Relaxed point defects in LuSc3S8Ag4 (R3m)

Each is one defect in a periodic cell, named by the atoms that it adds and removes. Nearby atoms may have rearranged, and its site needn't be the most stable one. Unless it was free, the lattice is the bulk crystal's, which may come from another functional.

Ag in place of one S atom (Ag17Lu4S31Sc12, charge -3), loosely relaxed in r2SCAN:
64
Lattice="-7.5582 -4.3637 6.883 0 8.7274 6.883 -7.5582 4.3637 -6.883" pbc="T T T"
Ag -8.159 7.383 -3.438
Ag -5.756 3.187 -3.087
Ag -9.144 3.248 -3.017
S -13.081 1.031 -1.504
S -9.361 1.046 -1.488
S -5.542 1.042 -1.482
S -11.201 4.274 -1.476
S -7.455 4.341 -1.46
S -3.675 4.319 -1.454
S -5.592 7.574 -1.474
S -1.834 1.065 -1.439
S -7.6 10.829 -1.413
S -9.352 7.658 -1.323
Sc -13.059 3.166 -0.023
Sc -9.35 3.227 0.031
Sc -5.569 3.225 -0.009
Lu -11.223 6.455 0.035
Sc -7.468 6.532 -0.026
Lu -7.456 -0.044 0.084
Sc -3.681 -0.042 0.111
Sc -9.394 9.777 0.166
S -11.207 2.099 1.4
S -3.757 2.145 1.397
S -7.46 2.197 1.409
S -9.293 5.36 1.418
S -5.691 5.366 1.373
S -7.404 8.68 1.397
Ag -3.627 6.426 3.214
Ag -3.345 3.611 3.401
Ag -14.145 5.514 3.523
Ag -6.018 4.996 3.742
Ag -3.554 9.196 3.714
Ag -9.417 -1.133 3.843
Ag -11.352 2.102 3.835
Ag -7.459 2.173 3.826
Ag -9.159 5.317 3.819
Ag -7.444 8.929 3.797
Ag -5.582 -1.11 3.881
Ag -11.313 8.54 3.855
S -7.471 -0.048 5.37
S -9.35 3.227 5.387
S -5.594 3.215 5.439
S -11.237 6.499 5.367
S -7.437 6.504 5.391
S -3.705 6.506 5.709
Sc -13.158 5.419 6.77
Sc -9.338 -1.171 6.937
Sc -7.458 2.142 6.885
Sc -9.353 5.445 6.872
Lu -15.007 8.69 6.874
Sc -11.26 8.652 6.888
Lu -11.2 2.159 7.041
Sc -5.578 5.412 6.991
S -7.352 -2.207 8.24
S -11.294 4.534 8.191
S -5.623 0.959 8.259
S -7.521 4.336 8.271
S -13.088 7.542 8.265
S -9.405 7.574 8.299
S -3.727 4.299 8.354
S -5.557 7.573 8.361
S -1.808 7.604 8.368
Ag -9.164 0.884 8.772
Ag -8.673 3.253 10.209

Ag in place of one S atom (Ag17Lu4S31Sc12, charge +2, atomic moments summing to 0.5 μB), loosely relaxed in r2SCAN:
64
Lattice="-7.5582 -4.3637 6.883 0 8.7274 6.883 -7.5582 4.3637 -6.883" pbc="T T T"
Ag -7.557 4.398 -3.549
Ag -9.95 2.988 -3.08
Ag -5.166 2.986 -3.08
Ag -7.555 7.182 -3.101
S -13.207 1.105 -1.5
S -1.91 1.103 -1.501
S -7.554 10.874 -1.499
S -9.486 1.112 -1.435
S -5.636 1.109 -1.437
S -11.348 4.333 -1.45
S -3.768 4.332 -1.447
S -9.416 7.661 -1.439
S -5.697 7.658 -1.434
Lu -11.332 6.542 0.034
Lu -7.56 13.086 0.004
Lu -7.563 0.031 0.072
Sc -9.659 3.164 0.13
Sc -5.456 3.156 0.129
Lu -3.788 6.53 0.052
Sc -7.559 6.799 0.135
S -7.559 2.333 1.322
S -9.344 5.403 1.317
S -5.78 5.394 1.321
S -11.465 2.12 1.431
S -3.648 2.119 1.433
S -7.556 8.883 1.439
Ag -10.576 2.627 3.558
Ag -4.553 2.623 3.553
Ag -7.551 7.863 3.571
Ag -9.561 -1.108 3.84
Ag -5.559 -1.095 3.84
Ag -7.564 2.019 3.756
Ag -13.196 5.318 3.835
Ag -1.896 5.327 3.84
Ag -9.552 5.509 3.761
Ag -5.564 5.51 3.763
Ag -11.257 8.806 3.837
Ag -3.869 8.798 3.838
S -7.559 0.016 5.4
S -11.33 6.551 5.398
S -3.784 6.551 5.399
S -9.377 3.322 5.487
S -5.746 3.326 5.482
S -7.559 6.47 5.494
Sc -9.405 -1.085 6.908
Sc -5.71 -1.082 6.907
Sc -13.197 5.489 6.912
Sc -1.915 5.489 6.912
Sc -11.358 8.701 6.908
Sc -3.761 8.703 6.909
Sc -7.558 2.163 6.997
Sc -9.473 5.477 7.001
Sc -5.644 5.48 7.001
S -7.556 -2.152 8.31
S -9.413 1.042 8.311
S -5.697 1.047 8.307
S -11.363 4.415 8.307
S -7.557 4.378 8.285
S -3.752 4.417 8.305
S -13.203 7.624 8.318
S -9.514 7.644 8.312
S -5.605 7.646 8.313
S -1.914 7.624 8.318
Ag -7.556 4.254 10.696

Ag in place of one S atom (Ag17Lu4S31Sc12, charge -2, atomic moments summing to 0.6 μB), loosely relaxed in r2SCAN:
64
Lattice="-7.5582 -4.3637 6.883 0 8.7274 6.883 -7.5582 4.3637 -6.883" pbc="T T T"
Ag -8.122 7.29 -3.377
Ag -5.775 3.19 -3.079
Ag -9.139 3.229 -3.017
S -13.087 1.035 -1.488
S -9.373 1.047 -1.487
S -5.541 1.047 -1.475
S -1.822 1.051 -1.455
S -11.208 4.28 -1.469
S -3.695 4.312 -1.508
S -7.464 4.352 -1.465
S -5.594 7.584 -1.478
S -7.577 10.822 -1.386
S -9.357 7.678 -1.341
Sc -13.057 3.176 -0.023
Sc -9.352 3.233 0.033
Sc -5.573 3.234 -0.008
Lu -11.233 6.465 0.035
Sc -7.47 6.533 -0.021
Lu -7.471 -0.044 0.08
Sc -3.694 -0.031 0.132
Sc -9.407 9.795 0.171
S -11.215 2.104 1.394
S -7.454 2.201 1.399
S -3.711 2.201 1.397
S -9.297 5.371 1.411
S -5.684 5.378 1.365
S -7.425 8.681 1.403
Ag -3.619 6.436 3.191
Ag -3.356 3.627 3.442
Ag -14.099 5.484 3.558
Ag -6.036 5.022 3.734
Ag -3.553 9.235 3.721
Ag -9.404 -1.14 3.821
Ag -11.352 2.125 3.821
Ag -7.466 2.177 3.811
Ag -9.177 5.337 3.814
Ag -7.457 8.939 3.801
Ag -5.545 -1.127 3.878
Ag -11.314 8.534 3.864
S -7.455 -0.049 5.332
S -9.354 3.228 5.371
S -5.593 3.229 5.423
S -11.25 6.48 5.384
S -7.442 6.49 5.406
S -3.715 6.532 5.697
Sc -9.349 -1.158 6.843
Sc -7.456 2.131 6.845
Sc -13.149 5.406 6.816
Sc -9.359 5.421 6.875
Lu -14.994 8.689 6.898
Sc -11.255 8.65 6.896
Lu -11.194 2.125 6.995
Sc -5.586 5.413 7.002
S -7.413 -2.156 8.237
S -11.283 4.456 8.231
S -5.639 0.968 8.258
S -7.53 4.293 8.275
S -13.078 7.541 8.281
S -9.409 7.552 8.291
S -3.727 4.311 8.358
S -5.567 7.58 8.359
S -1.813 7.617 8.368
Ag -9.146 0.868 8.757
Ag -8.607 3.229 10.267

Ag in place of one Lu atom (Ag17Lu3S32Sc12, charge -2), loosely relaxed in r2SCAN:
64
Lattice="-7.5582 -4.3637 6.883 0 8.7274 6.883 -7.5582 4.3637 -6.883" pbc="T T T"
Ag -7.554 4.485 -5.578
Ag -9.931 2.969 -3.156
Ag -5.273 3.027 -3.136
Ag -7.552 6.467 -3.07
S -13.216 1.109 -1.489
S -9.441 1.098 -1.513
S -5.669 1.103 -1.511
S -1.902 1.112 -1.498
S -11.329 4.389 -1.526
S -7.552 4.361 -1.495
S -3.783 4.389 -1.526
S -9.425 7.634 -1.538
S -5.683 7.636 -1.538
S -7.558 10.893 -1.532
Lu -7.555 0.031 0.043
Sc -9.44 3.299 -0.032
Sc -5.67 3.304 -0.02
Sc -7.552 6.543 -0.01
Lu -11.316 6.576 0.023
Lu -3.786 6.576 0.02
S -11.335 2.203 1.321
S -3.769 2.203 1.32
S -7.555 8.744 1.318
S -7.555 2.289 1.379
S -9.379 5.433 1.381
S -5.724 5.44 1.384
Ag -9.779 -1.443 3.7
Ag -5.422 -1.438 3.711
Ag -11.245 2.261 3.747
Ag -3.867 2.264 3.747
Ag -13.616 5.313 3.713
Ag -1.508 5.307 3.714
Ag -7.534 8.599 3.745
Ag -11.481 8.969 3.746
Ag -3.658 8.962 3.748
Ag -7.558 2.033 3.784
Ag -9.586 5.508 3.787
Ag -5.53 5.512 3.79
S -9.407 3.312 5.346
S -5.701 3.311 5.349
S -11.34 6.568 5.341
S -3.775 6.568 5.343
S -7.552 0.01 5.353
S -7.556 6.526 5.357
Sc -9.413 -1.1 6.833
Sc -5.692 -1.1 6.839
Sc -13.253 5.508 6.816
Sc -1.858 5.508 6.816
Sc -11.386 8.74 6.848
Sc -3.721 8.739 6.848
Sc -7.553 2.18 6.887
Sc -9.454 5.483 6.88
Sc -5.655 5.484 6.882
S -9.424 1.092 8.226
S -5.681 1.094 8.228
S -11.352 4.443 8.226
S -3.758 4.44 8.226
S -9.493 7.646 8.232
S -5.617 7.649 8.233
S -7.555 -1.828 8.325
S -7.554 4.385 8.26
S -13.057 7.537 8.261
S -2.05 7.539 8.259
Ag -7.564 4.364 10.784

Ag in place of one Lu atom (Ag17Lu3S32Sc12, charge -1, atomic moments summing to 0.8 μB), loosely relaxed in r2SCAN:
64
Lattice="-7.5582 -4.3637 6.883 0 8.7274 6.883 -7.5582 4.3637 -6.883" pbc="T T T"
Ag -7.576 4.512 -5.603
Ag -9.943 2.966 -3.172
Ag -5.265 3.023 -3.152
Ag -7.554 6.457 -3.056
S -13.223 1.11 -1.502
S -9.439 1.099 -1.509
S -5.672 1.101 -1.507
S -1.893 1.11 -1.509
S -7.549 4.347 -1.493
S -11.322 4.382 -1.529
S -3.787 4.381 -1.523
S -9.427 7.619 -1.55
S -5.683 7.621 -1.545
S -7.558 10.894 -1.533
Sc -9.436 3.299 -0.018
Sc -5.673 3.299 -0.007
Sc -7.553 6.519 0.001
Lu -11.317 6.568 0.03
Lu -3.786 6.571 0.032
Lu -7.556 0.019 0.061
S -11.343 2.191 1.32
S -3.758 2.188 1.319
S -7.557 8.733 1.317
S -7.556 2.275 1.385
S -9.384 5.429 1.394
S -5.72 5.432 1.396
Ag -9.77 -1.406 3.716
Ag -5.42 -1.395 3.722
Ag -11.26 2.267 3.749
Ag -3.854 2.27 3.747
Ag -13.588 5.326 3.72
Ag -1.511 5.315 3.715
Ag -11.475 8.99 3.745
Ag -7.557 2.052 3.793
Ag -9.567 5.533 3.8
Ag -5.546 5.539 3.802
Ag -7.533 8.644 3.751
Ag -3.668 8.983 3.751
S -7.551 0.005 5.349
S -9.413 3.309 5.344
S -5.697 3.31 5.345
S -11.346 6.569 5.34
S -3.769 6.567 5.339
S -7.557 6.539 5.353
Sc -9.412 -1.094 6.832
Sc -5.685 -1.084 6.835
Sc -13.262 5.468 6.79
Sc -1.853 5.46 6.785
Sc -11.385 8.749 6.829
Sc -3.722 8.745 6.83
Sc -7.553 2.183 6.886
Sc -9.454 5.468 6.875
Sc -5.66 5.467 6.876
S -9.417 1.083 8.227
S -5.686 1.09 8.23
S -11.364 4.459 8.232
S -3.75 4.452 8.229
S -13.116 7.533 8.247
S -2.007 7.512 8.247
S -9.526 7.632 8.235
S -5.588 7.633 8.234
S -7.544 -1.827 8.341
S -7.557 4.384 8.266
Ag -7.556 4.38 10.798

Ag in place of one Sc atom (Ag17Lu4S32Sc11, charge -2), loosely relaxed in r2SCAN:
64
Lattice="-7.5582 -4.3637 6.883 0 8.7274 6.883 -7.5582 4.3637 -6.883" pbc="T T T"
Ag -9.438 3.455 -3.152
Ag -5.693 3.165 -3.122
Ag -7.776 6.362 -3.075
S -13.17 1.033 -1.617
S -9.476 1.118 -1.552
S -1.957 1.148 -1.556
S -11.292 4.349 -1.58
S -5.682 1.111 -1.509
S -3.835 4.335 -1.534
S -7.544 4.365 -1.495
S -9.437 7.717 -1.536
S -5.745 7.659 -1.534
S -7.615 10.864 -1.524
Sc -3.8 0.041 0.014
Sc -9.515 3.296 -0.044
Sc -5.687 3.316 0.005
Sc -7.586 6.592 -0.008
Sc -5.718 9.816 0.001
Lu -7.576 0.029 0.077
Ag -13.188 3.368 1.208
S -3.838 2.234 1.334
S -9.447 5.457 1.34
S -11.154 2.061 1.385
S -0.225 2.18 1.423
S -7.567 2.319 1.358
S -5.748 5.485 1.373
S -7.592 8.75 1.36
Ag -3.282 1.801 3.648
Ag -9.219 -0.942 3.743
Ag -10.632 1.793 3.715
Ag -7.583 1.861 3.728
Ag -11.497 8.508 3.715
Ag -5.734 5.358 3.792
Ag -13.252 5.461 3.843
Ag -9.326 5.514 3.754
Ag -2.109 5.545 3.757
Ag -7.74 8.759 3.783
Ag -3.731 8.775 3.8
Ag -5.723 -1.091 3.967
S -5.741 3.315 5.326
S -7.607 0.04 5.416
S -9.442 3.357 5.35
S -11.34 6.508 5.374
S -7.57 6.561 5.379
S -3.84 6.584 5.38
Lu -7.548 -4.274 6.805
Lu -3.836 2.168 6.811
Sc -11.379 8.76 6.819
Sc -9.465 -1.064 6.857
Lu -11.377 2.22 6.851
Sc -7.589 2.213 6.852
Sc -9.492 5.476 6.888
Sc -5.707 5.478 6.905
Sc -1.92 5.489 6.87
S -9.442 1.1 8.233
S -7.628 4.427 8.217
S -3.782 4.45 8.207
S -13.215 7.635 8.22
S -9.549 7.598 8.24
S -1.933 7.63 8.203
S -5.766 1.431 8.349
S -11.39 4.437 8.261
S -5.627 7.634 8.323
Ag -6.971 4.008 10.516

Ag in place of one Sc atom (Ag17Lu4S32Sc11, charge -1, atomic moments summing to 0.8 μB), relaxed in r2SCAN:
64
Lattice="-7.5582 -4.3637 6.883 0 8.7274 6.883 -7.5582 4.3637 -6.883" pbc="T T T"
Ag -9.428 3.48 -3.154
Ag -5.701 3.232 -3.121
Ag -7.718 6.446 -3.088
S -13.172 1.028 -1.619
S -9.484 1.105 -1.564
S -11.301 4.344 -1.591
S -5.681 1.12 -1.515
S -1.954 1.151 -1.537
S -3.842 4.326 -1.514
S -7.546 4.374 -1.498
S -9.447 7.704 -1.525
S -5.77 7.669 -1.517
S -7.615 10.858 -1.518
Sc -9.508 3.279 -0.068
Sc -3.8 0.035 0.013
Sc -5.7 3.305 0.015
Sc -7.603 6.581 0.012
Lu -3.848 6.578 -0.007
Sc -5.735 9.802 0.023
Lu -7.578 0.006 0.064
Ag -13.023 3.402 1.19
S -3.814 2.223 1.345
S -9.474 5.422 1.337
S -11.132 1.982 1.404
S -7.586 2.299 1.352
S -5.771 5.454 1.386
S -7.615 8.746 1.373
Ag -9.245 -0.923 3.734
Ag -10.622 1.749 3.729
Ag -3.244 1.838 3.653
Ag -7.602 1.912 3.723
Ag -11.493 8.554 3.714
Ag -5.722 5.387 3.801
Ag -13.209 5.53 3.848
Ag -9.38 5.536 3.75
Ag -2.05 5.563 3.767
Ag -7.688 8.784 3.794
Ag -3.751 8.821 3.808
Ag -5.731 -1.073 3.964
S -5.761 3.301 5.329
S -9.484 3.351 5.347
S -7.62 0.039 5.391
S -11.344 6.493 5.37
S -7.582 6.546 5.364
S -3.833 6.582 5.376
Lu -7.548 -4.297 6.801
Sc -7.633 2.229 6.816
Lu -3.86 2.155 6.812
Sc -11.373 8.705 6.785
Sc -9.473 -1.067 6.852
Sc -9.494 5.456 6.89
Sc -5.716 5.457 6.894
Sc -1.934 5.482 6.88
S -9.449 1.088 8.236
S -7.632 4.397 8.216
S -3.794 4.42 8.204
S -13.208 7.632 8.224
S -9.552 7.575 8.238
S -1.929 7.64 8.21
S -7.647 -2.125 8.284
S -11.388 4.438 8.274
S -5.622 7.611 8.317
S -5.844 1.377 8.352
Ag -6.982 4.032 10.515

Lu in place of one S atom (Ag16Lu5S31Sc12, charge +1, atomic moments summing to 1.2 μB), loosely relaxed in r2SCAN:
64
Lattice="-7.5582 -4.3637 6.883 0 8.7274 6.883 -7.5582 4.3637 -6.883" pbc="T T T"
Ag -10.053 3.986 -3.201
Ag -5.159 4.016 -3.173
Ag -7.602 4.766 -2.062
S -9.404 1.221 -1.657
S -5.705 1.217 -1.677
S -13.193 1.194 -1.47
S -1.911 1.181 -1.482
S -11.464 4.495 -1.36
S -3.629 4.487 -1.402
S -9.413 7.737 -1.435
S -5.705 7.746 -1.435
S -7.562 10.953 -1.408
Sc -9.509 3.325 -0.064
Sc -5.589 3.325 -0.097
Sc -11.355 0.053 0.046
Lu -7.547 0.1 -0.017
Sc -3.742 0.05 0.021
Sc -7.559 6.801 0.056
Lu -11.329 6.685 0.152
S -3.805 2.244 1.339
S -7.542 2.401 1.266
S -5.749 5.506 1.312
S -11.302 2.244 1.355
S -9.331 5.48 1.365
S -7.562 8.869 1.558
Ag -7.547 6.786 3.082
Lu -7.567 10.775 3.403
Ag -5.416 4.875 3.608
Ag -7.554 2.367 3.737
Ag -11.655 2.539 3.725
Ag -3.471 2.543 3.718
Ag -9.963 5.241 3.718
Ag -9.319 -0.979 3.825
Ag -5.708 -0.943 3.827
Ag -2.082 5.454 3.836
Ag -13.21 5.478 3.86
Ag -3.663 8.703 3.853
Ag -11.404 8.767 3.868
S -7.544 0.106 5.435
S -9.405 3.368 5.392
S -11.353 6.625 5.424
S -3.785 6.608 5.418
S -5.677 3.331 5.464
S -7.553 6.562 5.478
Lu -7.557 -4.203 6.923
Sc -13.201 5.539 6.939
Sc -9.426 5.546 6.934
Sc -5.675 5.548 6.93
Sc -1.921 5.54 6.92
Sc -9.366 -1.05 6.998
Sc -5.746 -1.038 7.02
Lu -11.298 2.332 6.975
Sc -7.567 2.269 6.953
S -9.389 1.149 8.326
S -5.727 1.162 8.337
S -7.553 4.458 8.291
S -11.321 4.554 8.334
S -3.78 4.565 8.347
S -9.489 7.731 8.279
S -5.605 7.73 8.276
S -7.556 -2.072 8.384
S -13.258 7.661 8.382
S -1.847 7.657 8.386
Ag -7.408 4.204 10.694

Lu in place of one S atom (Ag16Lu5S31Sc12, charge +3), loosely relaxed in r2SCAN:
64
Lattice="-7.5582 -4.3637 6.883 0 8.7274 6.883 -7.5582 4.3637 -6.883" pbc="T T T"
Ag -7.552 4.639 -3.775
Lu -7.468 8.668 -3.351
Ag -5.259 2.937 -3.126
Ag -9.911 3.073 -3.091
S -9.418 7.725 -1.594
S -5.821 7.706 -1.605
S -7.64 10.818 -1.603
S -2.012 1.172 -1.49
S -3.792 4.319 -1.46
S -9.547 1.115 -1.44
S -5.732 1.082 -1.45
S -13.283 1.177 -1.409
S -11.463 4.327 -1.418
S -7.657 4.361 -1.372
Lu -3.985 6.62 -0.157
Sc -5.777 3.263 0.029
Sc -7.657 6.561 -0.01
Sc -5.722 9.858 0.001
Lu -7.675 0.021 0.141
Sc -3.877 0.043 0.109
Sc -11.41 0.055 0.067
Sc -2.037 3.22 0.063
Sc -13.239 3.26 0.135
Sc -9.554 3.262 0.071
S -5.807 5.457 1.349
S -7.609 8.746 1.339
S -3.896 2.221 1.429
S -9.531 5.482 1.396
S -11.41 2.189 1.476
S -7.642 2.287 1.458
Ag -2.259 5.652 2.172
Ag -11.584 6.404 3.097
Ag -4.863 6.077 3.43
Ag -3.757 3.286 3.62
Ag -8.91 -0.796 3.747
Ag -10.582 1.791 3.708
Ag -8.946 5.316 3.749
Ag -7.316 8.347 3.724
Ag -5.501 -1.217 3.822
Ag -7.495 1.891 3.842
Ag -3.884 8.837 3.804
Ag -11.399 9.205 3.776
S -5.801 3.307 5.397
S -9.439 3.274 5.459
S -7.604 6.538 5.462
S -11.393 6.601 5.509
S -3.815 6.592 5.504
S -7.649 0.047 5.688
Lu -3.853 2.214 6.786
Lu -0.084 8.74 6.807
Sc -9.527 5.503 6.931
Sc -5.744 5.483 6.918
Sc -1.929 5.464 6.92
Sc -7.57 2.317 6.961
S -11.423 4.379 8.255
S -7.643 4.426 8.3
S -3.832 4.396 8.261
S -13.325 7.647 8.285
S -5.693 7.614 8.322
S -1.962 7.636 8.28
S -9.626 7.609 8.364
S -7.673 -2.041 8.49
S -5.854 1.077 8.502
Ag -8.378 3.898 10.547

Lu in place of one S atom (Ag16Lu5S31Sc12, charge +2, atomic moments summing to 0.6 μB), loosely relaxed in r2SCAN:
64
Lattice="-7.5582 -4.3637 6.883 0 8.7274 6.883 -7.5582 4.3637 -6.883" pbc="T T T"
Ag -10.163 3.946 -3.234
Ag -5.159 4.07 -3.181
Ag -7.643 4.799 -2.161
S -5.678 1.228 -1.656
S -9.38 1.26 -1.672
S -13.187 1.203 -1.464
S -1.903 1.191 -1.461
S -9.408 7.728 -1.452
S -5.695 7.731 -1.461
S -3.632 4.485 -1.395
S -7.563 10.952 -1.41
S -11.447 4.484 -1.335
Sc -5.585 3.337 -0.085
Lu -7.544 0.103 -0.022
Sc -3.744 0.086 0.019
Sc -9.514 3.298 0
Sc -7.55 6.846 0.015
Sc -11.357 0.051 0.051
Lu -11.32 6.68 0.167
S -7.524 2.396 1.281
S -5.763 5.523 1.287
S -11.322 2.236 1.376
S -3.797 2.255 1.358
S -9.303 5.484 1.352
S -7.553 8.862 1.553
Ag -7.593 6.767 3.079
Lu -7.523 10.767 3.394
Ag -5.544 4.755 3.54
Ag -10.04 5.26 3.69
Ag -9.369 -0.977 3.826
Ag -5.732 -0.929 3.829
Ag -7.563 2.261 3.751
Ag -11.437 2.522 3.787
Ag -3.632 2.456 3.781
Ag -2.134 5.435 3.838
Ag -3.649 8.781 3.85
Ag -13.204 5.442 3.861
Ag -11.394 8.822 3.868
S -7.546 0.106 5.441
S -9.398 3.38 5.38
S -11.353 6.644 5.414
S -3.761 6.649 5.439
S -5.665 3.332 5.473
S -7.535 6.572 5.476
Lu -7.543 -4.208 6.923
Sc -13.187 5.54 6.926
Sc -1.939 5.543 6.885
Sc -9.424 5.56 6.928
Sc -5.661 5.554 6.935
Sc -9.362 -1.039 7.008
Sc -5.76 -1.037 7.036
Lu -11.286 2.333 6.984
Sc -7.567 2.27 6.97
S -9.388 1.153 8.337
S -5.721 1.166 8.339
S -7.548 4.471 8.284
S -11.317 4.559 8.324
S -3.759 4.569 8.339
S -9.48 7.742 8.272
S -5.595 7.747 8.274
S -7.564 -2.08 8.392
S -13.247 7.65 8.39
S -1.798 7.631 8.419
Ag -7.33 4.163 10.68

Lu in place of one S atom (Ag16Lu5S31Sc12, charge +4, atomic moments summing to 0.5 μB), loosely relaxed in r2SCAN:
64
Lattice="-7.5582 -4.3637 6.883 0 8.7274 6.883 -7.5582 4.3637 -6.883" pbc="T T T"
Ag -7.712 5.104 -3.614
Lu -7.505 8.766 -3.29
Ag -9.706 3.003 -3.147
Ag -5.741 2.986 -3.138
S -9.394 7.758 -1.653
S -5.79 7.764 -1.634
S -5.651 1.159 -1.469
S -1.965 1.164 -1.53
S -13.239 1.242 -1.439
S -9.518 1.198 -1.422
S -11.431 4.383 -1.442
S -3.805 4.423 -1.404
S -7.606 4.37 -1.348
Sc -3.806 0.04 -0.019
Sc -2.045 3.171 -0.044
Sc -7.607 6.635 -0.017
Sc -11.343 0.095 0.072
Lu -7.596 0.124 0.064
Sc -9.53 3.338 0.105
Sc -5.705 3.33 0.078
Sc -13.25 3.366 0.115
S -7.6 8.816 1.317
S -3.817 2.226 1.412
S -11.425 2.27 1.45
S -5.69 5.53 1.379
S -9.49 5.568 1.376
S -7.609 2.36 1.497
Ag -3.091 5.444 2.826
Ag -11.835 6.413 3.139
Ag -7.678 1.032 3.49
Ag -3.787 8.245 3.636
Ag -4.568 1.774 3.668
Ag -10.659 1.877 3.707
Ag -7.142 8.686 3.691
Ag -11.298 9.191 3.743
Ag -9.954 -1.202 3.764
Ag -5.471 -1.152 3.774
Ag -9.11 5.334 3.751
Ag -5.922 5.678 3.777
S -0.028 6.564 5.216
S -5.715 3.398 5.288
S -9.438 3.34 5.405
S -3.816 6.548 5.381
S -7.613 6.645 5.4
S -11.343 6.667 5.478
S -7.681 0.064 5.671
Sc -7.479 2.407 6.696
Lu -7.609 -4.288 6.845
Lu -3.78 2.307 6.779
Lu -11.497 2.389 6.763
Sc -1.892 5.522 6.825
Sc -13.278 5.581 6.845
Sc -9.476 5.56 6.903
Sc -5.733 5.553 6.899
S -7.61 4.396 8.225
S -11.396 4.536 8.232
S -3.798 4.484 8.222
S -1.946 7.675 8.236
S -13.264 7.719 8.258
S -9.507 7.686 8.304
S -5.654 7.68 8.269
S -5.933 1.17 8.437
S -7.69 -1.899 8.464
Ag -6.95 4.286 10.555

Lu in place of one Ag atom (Ag15Lu5S32Sc12, charge +2), relaxed in r2SCAN:
64
Lattice="-7.5582 -4.3637 6.883 0 8.7274 6.883 -7.5582 4.3637 -6.883" pbc="T T T"
Lu -7.552 4.414 -6.824
Ag -9.431 3.235 -3.055
Ag -5.702 3.272 -3.101
Ag -7.48 6.424 -3.101
S -3.775 4.34 -1.553
S -9.434 7.727 -1.552
S -13.214 1.109 -1.535
S -9.467 1.105 -1.519
S -5.642 1.107 -1.529
S -1.916 1.097 -1.537
S -11.341 4.35 -1.534
S -7.556 4.377 -1.513
S -5.704 7.662 -1.54
S -7.607 10.863 -1.548
Sc -11.338 0.017 0.017
Sc -3.792 0.072 0.024
Sc -9.452 3.279 0.013
Sc -5.662 3.282 -0.013
Sc -7.506 6.517 0.024
Lu -7.558 0.011 0.063
Lu -11.373 6.527 0.056
Sc -9.444 9.826 0.294
S -11.35 2.201 1.332
S -3.768 2.222 1.351
S -7.547 2.277 1.364
S -5.686 5.427 1.38
S -9.38 5.453 1.356
S -7.506 8.703 1.377
Ag -9.419 -1.087 3.773
Ag -5.691 -1.095 3.779
Ag -7.577 2.129 3.771
Ag -3.813 2.082 3.777
Ag -11.313 2.15 3.755
Ag -13.051 5.416 3.778
Ag -5.766 5.431 3.795
Ag -9.474 5.472 3.779
Ag -11.312 8.7 3.829
Ag -7.593 8.73 3.808
Ag -3.827 8.712 3.803
Lu -1.891 5.478 3.89
S -9.421 3.295 5.33
S -5.684 3.295 5.346
S -3.732 6.514 5.344
S -7.563 0.008 5.353
S -11.342 6.542 5.379
S -7.556 6.524 5.362
Sc -9.453 -1.115 6.821
Sc -7.535 2.211 6.821
Sc -5.672 -1.078 6.871
Lu -11.351 2.199 6.855
Sc -13.172 5.437 6.913
Sc -5.731 5.439 6.909
Sc -9.445 5.459 6.875
S -9.397 1.068 8.228
S -7.581 4.345 8.237
S -13.183 7.592 8.244
S -9.515 7.597 8.248
S -5.587 7.596 8.242
S -7.576 -2.073 8.259
S -5.765 1.067 8.26
S -11.314 4.409 8.269
S -3.833 4.415 8.294
S -1.954 7.672 8.295
Ag -7.524 4.411 10.666

Sc in place of one S atom (Ag16Lu4S31Sc13, charge +1), loosely relaxed in r2SCAN:
64
Lattice="-7.5582 -4.3637 6.883 0 8.7274 6.883 -7.5582 4.3637 -6.883" pbc="T T T"
Ag -7.543 4.583 -3.761
Sc -7.515 8.665 -3.314
Ag -5.214 2.938 -3.132
Ag -9.949 3.114 -3.063
S -5.873 7.707 -1.608
S -7.695 10.784 -1.611
S -5.731 1.076 -1.461
S -2.027 1.172 -1.489
S -9.581 1.119 -1.423
S -13.306 1.181 -1.394
S -11.503 4.319 -1.378
S -3.817 4.324 -1.443
S -7.692 4.355 -1.354
S -9.441 7.699 -1.439
Lu -3.99 6.643 -0.152
Lu -0.124 0.043 -0.065
Sc -5.787 3.272 0.039
Sc -7.66 6.575 -0.004
Sc -5.766 9.851 -0.039
Lu -7.675 0.018 0.119
Sc -3.87 0.047 0.095
Sc -11.442 0.055 0.077
Sc -9.58 3.27 0.095
Sc -9.514 9.808 0.087
Sc -13.288 3.274 0.18
Sc -2.064 3.283 0.205
S -3.995 2.155 1.435
S -5.787 5.448 1.367
S -9.555 5.475 1.42
S -7.601 8.745 1.37
S -11.431 2.178 1.493
S -7.669 2.274 1.464
Ag -2.036 5.794 1.962
Ag -2.719 3.437 3.11
Ag -11.635 6.418 3.081
Ag -4.572 5.796 3.39
Ag -10.599 1.783 3.726
Ag -7.228 8.439 3.743
Ag -5.582 -1.181 3.835
Ag -9.053 -0.849 3.823
Ag -8.998 5.291 3.759
Ag -3.833 8.673 3.799
Ag -11.442 9.232 3.794
Ag -7.485 1.893 3.855
S -9.47 3.329 5.408
S -5.826 3.311 5.421
S -7.634 6.559 5.444
S -11.428 6.618 5.5
S -3.806 6.574 5.525
S -7.664 0.038 5.695
Lu -3.877 2.228 6.789
Sc -7.614 2.344 6.941
Sc -9.555 5.532 6.92
Sc -5.773 5.465 6.868
S -11.46 4.432 8.241
S -3.885 4.398 8.292
S -7.68 4.483 8.292
S -13.347 7.631 8.283
S -5.709 7.599 8.313
S -1.973 7.64 8.311
S -9.635 7.636 8.371
S -7.65 -2.085 8.517
S -5.95 1.059 8.573
Ag -8.407 3.771 10.49
